Relaxed structures from a DFT study of Be on Ir's site at the intrinsic stacking fault on (111) in Ir (Fm-3m)

They can include metastable forms and reference structures, such as a clean host or a free molecule. Learned potentials proposed many of the starting structures, and made any amorphous part.

A guest at one site (BeIr131), relaxed in r2SCAN:
132
Lattice="8.1569 -4.7094 0 0 9.4187 0 0 0 24.4309" pbc="T T T"
Ir 5.438 -3.139 2.219
Ir 1.359 -0.785 2.218
Ir 4.081 -0.787 2.221
Ir 6.797 -0.785 2.219
Ir 0 1.57 2.218
Ir 2.719 1.57 2.218
Ir 5.438 1.571 2.219
Ir 1.359 3.928 2.221
Ir 4.079 3.924 2.219
Ir 6.794 3.923 2.221
Ir 0.001 6.279 2.219
Ir 2.718 6.279 2.219
Ir 6.798 -3.926 4.439
Ir 2.719 -1.568 4.439
Ir 1.359 0.785 4.446
Ir 4.077 0.784 4.439
Ir 6.797 0.785 4.44
Ir 0.001 3.139 4.439
Ir 2.717 3.139 4.439
Ir 4.078 5.494 4.44
Ir 0 7.85 4.439
Ir 5.442 -1.572 4.451
Ir 5.433 3.137 4.451
Ir 1.359 5.499 4.451
Ir 6.794 -2.353 6.664
Ir 0.002 0.001 6.67
Ir 2.717 0.001 6.67
Ir 5.436 0.003 6.669
Ir 8.155 -0.003 6.669
Ir 1.359 2.352 6.67
Ir 4.082 2.357 6.664
Ir 6.801 2.354 6.669
Ir 2.721 4.706 6.669
Ir 5.439 4.713 6.669
Ir 1.359 7.06 6.664
Ir 4.075 7.064 6.669
Ir 5.443 -3.135 8.888
Ir 1.359 -0.764 8.908
Ir 4.066 -0.778 8.886
Ir 6.796 -0.791 8.888
Ir 0.018 1.559 8.908
Ir 2.701 1.559 8.908
Ir 5.433 1.574 8.888
Ir 1.359 3.91 8.886
Ir 4.08 3.918 8.888
Ir 6.81 3.932 8.886
Ir 0.006 6.281 8.888
Ir 2.713 6.281 8.888
Ir 6.83 -3.933 11.09
Ir 5.435 -1.568 11.091
Ir 2.71 -1.537 11.09
Be 1.359 0.785 11.131
Ir 4.046 0.776 11.09
Ir 6.797 0.785 11.091
Ir 0.024 3.115 11.09
Ir 2.695 3.115 11.09
Ir 5.441 3.141 11.091
Ir 1.359 5.491 11.091
Ir 4.078 5.494 11.091
Ir 0.009 7.882 11.09
Ir 5.444 -3.138 13.325
Ir 1.359 -0.772 13.286
Ir 4.074 -0.783 13.323
Ir 6.799 -0.791 13.325
Ir 0.011 1.563 13.286
Ir 2.707 1.563 13.286
Ir 5.432 1.571 13.325
Ir 1.359 3.92 13.323
Ir 4.077 3.919 13.325
Ir 6.801 3.927 13.323
Ir 0.004 6.284 13.325
Ir 2.715 6.284 13.325
Ir 6.8 -3.925 15.536
Ir 2.718 -1.567 15.536
Ir 5.439 -1.57 15.54
Ir 1.359 0.785 15.513
Ir 4.076 0.784 15.536
Ir 6.797 0.785 15.537
Ir 0.002 3.138 15.536
Ir 2.717 3.138 15.536
Ir 5.437 3.139 15.54
Ir 1.359 5.496 15.54
Ir 4.078 5.494 15.537
Ir 0.001 7.852 15.536
Ir 4.077 -2.353 17.752
Ir 6.799 -2.355 17.758
Ir 0.003 0.002 17.753
Ir 2.716 0.002 17.753
Ir 5.436 0 17.752
Ir 1.359 2.352 17.753
Ir 4.077 2.354 17.758
Ir 6.799 2.356 17.752
Ir 0.001 4.708 17.752
Ir 2.718 4.708 17.752
Ir 5.44 4.71 17.752
Ir 1.359 7.065 17.758
Ir 5.437 -3.139 19.98
Ir 1.359 -0.784 19.984
Ir 4.078 -0.785 19.98
Ir 6.796 -0.784 19.98
Ir 0 1.57 19.984
Ir 2.719 1.57 19.984
Ir 5.439 1.571 19.98
Ir 1.359 3.924 19.98
Ir 4.08 3.925 19.98
Ir 6.798 3.925 19.98
Ir 0 6.278 19.98
Ir 2.719 6.278 19.98
Ir 6.797 -3.925 22.204
Ir 2.719 -1.57 22.204
Ir 5.436 -1.569 22.205
Ir 1.359 0.785 22.204
Ir 4.079 0.785 22.204
Ir 6.797 0.785 22.202
Ir 0 3.14 22.204
Ir 2.719 3.14 22.204
Ir 5.439 3.14 22.205
Ir 1.359 5.493 22.205
Ir 4.078 5.494 22.202
Ir 0 7.849 22.204
Ir 4.078 -2.355 24.428
Ir 6.797 -2.355 24.428
Ir 0.001 0.001 24.425
Ir 2.718 0.001 24.425
Ir 5.438 0 24.428
Ir 1.359 2.354 24.425
Ir 4.079 2.355 24.428
Ir 6.797 2.355 24.428
Ir 0 4.709 24.428
Ir 2.719 4.709 24.428
Ir 5.438 4.709 24.428
Ir 1.359 7.064 24.428

A guest at one site (BeIr131), relaxed in r2SCAN:
132
Lattice="8.1569 -4.7094 0 0 9.4187 0 0 0 24.4309" pbc="T T T"
Ir 4.078 -2.355 -0.001
Ir 6.797 -2.354 -0.001
Ir 2.719 0.001 -0.002
Ir 5.439 -0.001 -0.001
Ir 1.36 2.354 -0.002
Ir 4.078 2.354 -0.002
Ir 6.797 2.355 -0.001
Ir 0 4.709 -0.001
Ir 2.719 4.711 -0.001
Ir 5.438 4.709 -0.001
Ir 8.156 4.709 -0.001
Ir 1.36 7.064 -0.001
Ir 5.438 -3.14 2.22
Ir 8.156 -3.141 2.217
Ir 4.08 -0.785 2.217
Ir 6.803 -0.788 2.23
Ir 2.719 1.57 2.224
Ir 5.439 1.569 2.217
Ir 1.36 3.926 2.217
Ir 4.078 3.926 2.217
Ir 6.792 3.922 2.23
Ir 0 6.279 2.22
Ir 2.719 6.285 2.23
Ir 1.358 8.634 2.217
Ir 6.801 -3.921 4.443
Ir 2.719 -1.569 4.44
Ir 5.433 -1.568 4.443
Ir 1.363 0.787 4.441
Ir 4.075 0.787 4.441
Ir 6.793 0.789 4.443
Ir 0 3.139 4.44
Ir 2.719 3.135 4.441
Ir 5.437 3.139 4.44
Ir 1.358 5.489 4.443
Ir 4.08 5.489 4.443
Ir 0.005 7.851 4.443
Ir 6.798 -2.35 6.668
Ir 0.008 0.004 6.673
Ir 2.719 0.015 6.682
Ir 5.43 0.004 6.673
Ir 8.153 -0.002 6.668
Ir 1.372 2.347 6.682
Ir 4.066 2.347 6.682
Ir 6.797 2.359 6.668
Ir 2.719 4.7 6.673
Ir 5.441 4.707 6.668
Ir 1.363 7.062 6.668
Ir 4.075 7.062 6.668
Ir 5.438 -3.14 8.877
Ir 6.798 -0.785 8.878
Ir 1.383 -0.746 8.876
Ir 4.055 -0.746 8.876
Ir 0.045 1.571 8.876
Be 2.719 1.57 8.893
Ir 5.393 1.571 8.876
Ir 1.381 3.885 8.876
Ir 4.057 3.885 8.876
Ir 6.797 3.924 8.878
Ir 0 6.279 8.877
Ir 2.719 6.28 8.878
Ir 2.719 -1.563 11.076
Ir 5.44 -1.565 11.084
Ir 1.381 0.797 11.053
Ir 4.057 0.797 11.053
Ir 6.795 0.781 11.084
Ir 0.006 3.136 11.076
Ir 2.719 3.115 11.053
Ir 5.432 3.136 11.076
Ir 8.155 3.144 11.084
Ir 1.364 5.494 11.084
Ir 4.074 5.494 11.084
Ir 6.8 5.49 11.084
Ir 5.438 -3.14 13.328
Ir 1.359 -0.784 13.323
Ir 4.078 -0.784 13.323
Ir 6.795 -0.784 13.331
Ir 0.001 1.569 13.323
Ir 2.719 1.57 13.302
Ir 5.437 1.569 13.323
Ir 1.36 3.924 13.323
Ir 4.078 3.924 13.323
Ir 6.799 3.926 13.331
Ir 0 6.279 13.328
Ir 2.719 6.277 13.331
Ir 6.798 -3.923 15.541
Ir 2.719 -1.569 15.544
Ir 5.436 -1.57 15.541
Ir 1.36 0.785 15.538
Ir 4.078 0.785 15.538
Ir 6.797 0.786 15.541
Ir 0 3.139 15.544
Ir 2.719 3.139 15.538
Ir 5.438 3.139 15.544
Ir 1.359 5.493 15.541
Ir 4.079 5.493 15.541
Ir 0.001 7.849 15.541
Ir 4.077 -2.353 17.757
Ir 6.799 -2.355 17.757
Ir 0.001 0 17.757
Ir 2.719 0.002 17.758
Ir 5.437 0 17.757
Ir 1.361 2.354 17.758
Ir 4.077 2.354 17.758
Ir 6.795 2.355 17.757
Ir 0.001 4.708 17.757
Ir 2.719 4.709 17.757
Ir 5.437 4.708 17.757
Ir 1.361 7.066 17.757
Ir 5.438 -3.14 19.983
Ir 8.156 -3.139 19.984
Ir 4.078 -0.786 19.984
Ir 6.796 -0.784 19.986
Ir 2.719 1.57 19.987
Ir 5.439 1.57 19.984
Ir 1.359 3.925 19.984
Ir 4.079 3.925 19.984
Ir 6.799 3.925 19.986
Ir 0 6.279 19.983
Ir 2.719 6.278 19.986
Ir 1.359 8.633 19.984
Ir 6.798 -3.924 22.208
Ir 2.719 -1.57 22.208
Ir 5.438 -1.569 22.208
Ir 1.36 0.785 22.204
Ir 4.078 0.785 22.204
Ir 6.797 0.785 22.208
Ir 0 3.14 22.208
Ir 2.719 3.139 22.204
Ir 5.438 3.14 22.208
Ir 1.36 5.494 22.208
Ir 4.078 5.494 22.208
Ir 0 7.849 22.208

A guest at one site (BeIr131), relaxed in r2SCAN:
132
Lattice="8.1569 -4.7094 0 0 9.4187 0 0 0 24.4309" pbc="T T T"
Ir 4.083 -2.357 0.009
Ir 0 0 0.003
Ir 5.438 0 -0.001
Ir 4.074 2.352 0.009
Ir 0 4.714 0.009
Ir 2.719 4.709 -0.001
Ir 5.439 -3.14 2.219
Ir 1.356 -0.783 2.221
Ir 4.075 -0.78 2.223
Ir 6.795 -0.79 2.223
Ir 0 1.566 2.221
Ir 2.718 1.569 2.219
Ir 5.444 1.571 2.223
Ir 1.362 3.919 2.223
Ir 4.082 3.929 2.223
Ir 6.8 3.926 2.221
Ir 0 6.28 2.219
Ir 2.713 6.28 2.223
Ir 2.711 -1.565 4.447
Ir 5.434 -1.574 4.442
Ir 4.077 0.79 4.442
Ir 6.803 0.783 4.442
Ir 0 3.131 4.447
Ir 2.723 3.136 4.442
Ir 5.445 3.144 4.447
Ir 1.354 5.493 4.442
Ir 4.08 5.5 4.442
Ir 6.813 -3.933 4.458
Ir 1.344 0.776 4.458
Ir 0 7.867 4.458
Ir 4.078 -2.354 6.659
Ir 6.816 -2.389 6.658
Be 0 0 6.661
Ir 2.68 0 6.658
Ir 5.438 0 6.659
Ir 1.34 2.321 6.658
Ir 4.079 2.355 6.659
Ir 6.817 2.388 6.658
Ir 0 4.708 6.659
Ir 2.719 4.709 6.659
Ir 5.477 4.71 6.658
Ir 1.34 7.097 6.658
Ir 1.339 -0.773 8.849
Ir 0 1.546 8.849
Ir 6.818 3.936 8.849
Ir 5.445 -3.144 8.86
Ir 4.076 -0.79 8.867
Ir 6.803 -0.785 8.867
Ir 2.712 1.566 8.86
Ir 5.435 1.574 8.867
Ir 1.354 3.925 8.867
Ir 4.081 3.92 8.867
Ir 0 6.288 8.86
Ir 2.722 6.284 8.867
Ir 6.798 -3.925 11.085
Ir 2.715 -1.567 11.085
Ir 5.441 -1.571 11.079
Ir 1.359 0.785 11.085
Ir 4.076 0.783 11.079
Ir 6.796 0.788 11.079
Ir 0 3.135 11.085
Ir 2.716 3.139 11.079
Ir 5.442 3.142 11.085
Ir 1.36 5.497 11.079
Ir 4.081 5.492 11.079
Ir 0 7.849 11.085
Ir 5.436 -3.138 13.332
Ir 1.362 -0.786 13.33
Ir 4.075 -0.785 13.326
Ir 6.799 -0.788 13.326
Ir 0 1.572 13.33
Ir 2.721 1.571 13.332
Ir 5.439 1.573 13.326
Ir 1.357 3.922 13.326
Ir 4.082 3.924 13.326
Ir 6.795 3.923 13.33
Ir 0 6.277 13.332
Ir 2.718 6.282 13.326
Ir 6.798 -3.925 15.545
Ir 2.72 -1.57 15.546
Ir 5.439 -1.569 15.543
Ir 1.359 0.785 15.545
Ir 4.078 0.784 15.543
Ir 6.797 0.786 15.543
Ir 0 3.14 15.546
Ir 2.718 3.14 15.543
Ir 5.437 3.139 15.546
Ir 1.36 5.495 15.543
Ir 4.079 5.493 15.543
Ir 0 7.85 15.545
Ir 4.078 -2.354 17.763
Ir 6.797 -2.355 17.761
Ir 0 0 17.762
Ir 2.719 0 17.761
Ir 5.438 0 17.76
Ir 1.36 2.354 17.761
Ir 4.079 2.355 17.763
Ir 6.798 2.355 17.761
Ir 0 4.709 17.763
Ir 2.719 4.709 17.76
Ir 5.438 4.71 17.761
Ir 1.359 7.064 17.761
Ir 5.438 -3.139 19.989
Ir 1.359 -0.785 19.984
Ir 4.079 -0.785 19.989
Ir 6.797 -0.784 19.989
Ir 0 1.57 19.984
Ir 2.719 1.57 19.989
Ir 5.438 1.569 19.989
Ir 1.36 3.925 19.989
Ir 4.078 3.924 19.989
Ir 6.797 3.925 19.984
Ir 0 6.279 19.989
Ir 2.719 6.279 19.989
Ir 6.798 -3.925 22.209
Ir 2.72 -1.57 22.21
Ir 5.437 -1.57 22.21
Ir 1.358 0.784 22.209
Ir 4.079 0.785 22.21
Ir 6.797 0.784 22.21
Ir 0 3.14 22.21
Ir 2.719 3.14 22.21
Ir 5.437 3.139 22.21
Ir 1.359 5.494 22.21
Ir 4.078 5.495 22.21
Ir 0 7.85 22.209
Ir 6.798 -2.354 24.428
Ir 2.719 -0.001 24.428
Ir 1.359 2.355 24.428
Ir 6.797 2.355 24.428
Ir 5.438 4.709 24.428
Ir 1.36 7.064 24.428

A guest at one site (BeIr131), relaxed in r2SCAN:
132
Lattice="8.1569 -4.7094 0 0 9.4187 0 0 0 24.4309" pbc="T T T"
Ir 6.799 -2.35 0.002
Ir 0.008 0.005 0.008
Ir 2.719 0.018 0.02
Ir 5.43 0.005 0.008
Ir 8.153 -0.004 0.002
Ir 1.375 2.346 0.02
Ir 4.063 2.346 0.02
Ir 6.796 2.36 0.002
Ir 2.719 4.7 0.008
Ir 5.442 4.706 0.002
Ir 1.365 7.063 0.002
Ir 4.073 7.063 0.002
Ir 5.438 -3.14 2.215
Ir 1.379 -0.75 2.215
Ir 4.058 -0.75 2.215
Ir 6.797 -0.785 2.215
Ir 0.04 1.57 2.215
Be 2.719 1.57 2.217
Ir 5.398 1.57 2.215
Ir 1.379 3.89 2.215
Ir 4.059 3.89 2.215
Ir 6.797 3.924 2.215
Ir 0 6.279 2.215
Ir 2.719 6.279 2.215
Ir 2.719 -1.56 4.421
Ir 5.442 -1.567 4.428
Ir 1.375 0.794 4.411
Ir 4.063 0.794 4.411
Ir 6.797 0.78 4.428
Ir 0.008 3.135 4.421
Ir 2.719 3.122 4.411
Ir 5.43 3.135 4.421
Ir 8.153 3.143 4.428
Ir 1.364 5.496 4.428
Ir 4.074 5.496 4.428
Ir 6.798 5.489 4.428
Ir 6.801 -2.359 6.651
Ir 4.08 -2.349 6.651
Ir 0.001 0 6.656
Ir 2.719 0.003 6.652
Ir 5.437 0 6.656
Ir 1.362 2.353 6.652
Ir 4.076 2.353 6.652
Ir 6.793 2.35 6.651
Ir 0.006 4.708 6.651
Ir 2.719 4.708 6.656
Ir 5.432 4.708 6.651
Ir 1.357 7.07 6.651
Ir 5.438 -3.14 8.869
Ir 1.36 -0.785 8.872
Ir 4.078 -0.785 8.872
Ir 6.794 -0.783 8.86
Ir 0 1.571 8.872
Ir 2.719 1.57 8.864
Ir 5.438 1.571 8.872
Ir 1.359 3.924 8.872
Ir 4.079 3.924 8.872
Ir 6.801 3.927 8.86
Ir 0 6.279 8.869
Ir 2.719 6.275 8.86
Ir 6.797 -3.925 11.084
Ir 2.719 -1.57 11.082
Ir 5.438 -1.57 11.084
Ir 1.361 0.786 11.084
Ir 4.077 0.786 11.084
Ir 6.798 0.785 11.084
Ir -0.001 3.14 11.082
Ir 2.719 3.138 11.084
Ir 5.438 3.14 11.082
Ir 1.36 5.494 11.084
Ir 4.078 5.494 11.084
Ir 0 7.849 11.084
Ir 5.438 -3.14 13.33
Ir 1.359 -0.785 13.333
Ir 4.079 -0.785 13.333
Ir 6.796 -0.784 13.334
Ir -0.001 1.57 13.333
Ir 2.719 1.57 13.332
Ir 5.438 1.57 13.333
Ir 1.359 3.925 13.333
Ir 4.079 3.925 13.333
Ir 6.798 3.925 13.334
Ir 0 6.279 13.33
Ir 2.719 6.278 13.334
Ir 8.156 -1.569 15.549
Ir 1.36 0.785 15.546
Ir 4.078 0.785 15.546
Ir 2.719 3.139 15.546
Ir 5.439 3.14 15.549
Ir 2.719 7.848 15.549
Ir 6.797 -3.925 15.55
Ir 5.439 -1.57 15.55
Ir 6.798 0.784 15.55
Ir 1.36 5.495 15.55
Ir 4.078 5.495 15.55
Ir -0.001 7.849 15.55
Ir 4.078 -2.355 17.766
Ir 6.798 -2.354 17.766
Ir -0.001 0 17.767
Ir 2.719 0.001 17.765
Ir 5.439 0 17.767
Ir 1.36 2.354 17.765
Ir 4.078 2.354 17.765
Ir 6.797 2.355 17.766
Ir 0 4.709 17.766
Ir 2.719 4.71 17.767
Ir 5.438 4.709 17.766
Ir 1.36 7.064 17.766
Ir 5.438 -3.14 19.99
Ir 1.359 -0.785 19.988
Ir 4.079 -0.785 19.988
Ir 6.801 -0.787 20
Ir 0 1.569 19.988
Ir 2.719 1.57 19.996
Ir 5.438 1.569 19.988
Ir 1.36 3.925 19.988
Ir 4.078 3.925 19.988
Ir 6.793 3.922 20
Ir 0 6.279 19.99
Ir 2.719 6.284 20
Ir 6.801 -3.92 22.214
Ir 2.719 -1.569 22.209
Ir 5.432 -1.568 22.214
Ir 1.363 0.787 22.213
Ir 4.075 0.787 22.213
Ir 6.793 0.789 22.214
Ir 0 3.139 22.209
Ir 2.719 3.136 22.213
Ir 5.438 3.139 22.209
Ir 1.358 5.489 22.214
Ir 4.08 5.489 22.214
Ir 0.006 7.85 22.214

A guest at one site (BeIr131), relaxed in r2SCAN:
132
Lattice="8.1569 -4.7094 0 0 9.4187 0 0 0 24.4309" pbc="T T T"
Ir 5.446 -3.144 2.202
Ir 1.343 -0.775 2.191
Ir 4.077 -0.79 2.208
Ir 6.803 -0.783 2.208
Ir 0 1.551 2.191
Ir 2.711 1.565 2.202
Ir 5.434 1.574 2.208
Ir 1.354 3.926 2.208
Ir 4.08 3.919 2.208
Ir 6.814 3.934 2.191
Ir 0 6.288 2.202
Ir 2.723 6.283 2.208
Ir 6.8 -3.926 4.428
Ir 2.72 -1.57 4.432
Ir 5.444 -1.571 4.427
Ir 1.357 0.783 4.428
Ir 4.074 0.78 4.427
Ir 6.795 0.791 4.427
Ir 0 3.14 4.432
Ir 2.713 3.138 4.427
Ir 5.437 3.139 4.432
Ir 1.361 5.5 4.427
Ir 4.082 5.49 4.427
Ir 0 7.852 4.428
Ir 4.073 -2.352 6.645
Ir 0 0 6.65
Ir 4.084 2.358 6.645
Ir 0 4.703 6.645
Ir 6.797 -2.355 6.657
Ir 2.719 0.001 6.657
Ir 5.438 0 6.655
Ir 1.36 2.355 6.657
Ir 6.798 2.354 6.657
Ir 2.719 4.709 6.655
Ir 5.437 4.71 6.657
Ir 1.359 7.063 6.657
Ir 5.436 -3.139 8.868
Ir 1.359 -0.784 8.871
Ir 4.079 -0.785 8.87
Ir 6.798 -0.785 8.87
Ir 0 1.569 8.871
Ir 2.721 1.571 8.868
Ir 5.437 1.57 8.87
Ir 1.359 3.925 8.87
Ir 4.078 3.924 8.87
Ir 6.798 3.925 8.871
Ir 0 6.277 8.868
Ir 2.719 6.279 8.87
Ir 6.798 -3.925 11.088
Ir 2.718 -1.569 11.085
Ir 5.438 -1.57 11.085
Ir 1.359 0.785 11.088
Ir 4.078 0.785 11.085
Ir 6.797 0.785 11.085
Ir 0 3.139 11.085
Ir 2.719 3.14 11.085
Ir 5.439 3.14 11.085
Ir 1.36 5.494 11.085
Ir 4.078 5.494 11.085
Ir 0 7.849 11.088
Ir 5.439 -3.14 13.336
Ir 1.359 -0.785 13.333
Ir 4.078 -0.785 13.336
Ir 6.797 -0.785 13.336
Ir 0 1.57 13.333
Ir 2.718 1.569 13.336
Ir 5.438 1.57 13.336
Ir 1.36 3.924 13.336
Ir 4.078 3.925 13.336
Ir 6.798 3.925 13.333
Ir 0 6.28 13.336
Ir 2.719 6.279 13.336
Ir 6.798 -3.925 15.551
Ir 2.721 -1.571 15.553
Ir 5.437 -1.57 15.551
Ir 1.359 0.784 15.551
Ir 4.079 0.785 15.551
Ir 6.798 0.785 15.551
Ir 0 3.142 15.553
Ir 2.719 3.139 15.551
Ir 5.436 3.139 15.553
Ir 1.359 5.494 15.551
Ir 4.078 5.495 15.551
Ir 0 7.85 15.551
Ir 4.084 -2.358 17.776
Ir 6.798 -2.354 17.764
Ir 0 0 17.772
Ir 2.719 -0.001 17.764
Ir 5.438 0 17.767
Ir 1.359 2.355 17.764
Ir 4.073 2.352 17.776
Ir 6.797 2.355 17.764
Ir 0 4.716 17.776
Ir 2.719 4.709 17.767
Ir 5.437 4.709 17.764
Ir 1.36 7.064 17.764
Ir 5.437 -3.139 19.99
Ir 1.357 -0.783 19.993
Ir 4.074 -0.78 19.994
Ir 6.795 -0.791 19.994
Ir 0 1.567 19.993
Ir 2.72 1.57 19.99
Ir 5.444 1.571 19.994
Ir 1.361 3.919 19.994
Ir 4.082 3.929 19.994
Ir 6.8 3.926 19.993
Ir 0 6.279 19.99
Ir 2.713 6.28 19.994
Ir 6.814 -3.934 22.23
Ir 2.711 -1.565 22.22
Ir 5.434 -1.574 22.213
Ir 1.343 0.775 22.23
Ir 4.077 0.79 22.213
Ir 6.803 0.783 22.213
Ir 0 3.131 22.22
Ir 2.723 3.136 22.213
Ir 5.446 3.144 22.22
Ir 1.354 5.493 22.213
Ir 4.08 5.5 22.213
Ir 0 7.868 22.23
Ir 4.078 -2.355 24.426
Ir 6.817 -2.389 24.426
Be 0 0 24.426
Ir 2.679 0 24.426
Ir 5.438 0 24.426
Ir 1.34 2.32 24.426
Ir 4.078 2.355 24.426
Ir 6.817 2.389 24.426
Ir 0 4.709 24.426
Ir 2.719 4.709 24.426
Ir 5.477 4.709 24.426
Ir 1.34 7.098 24.426
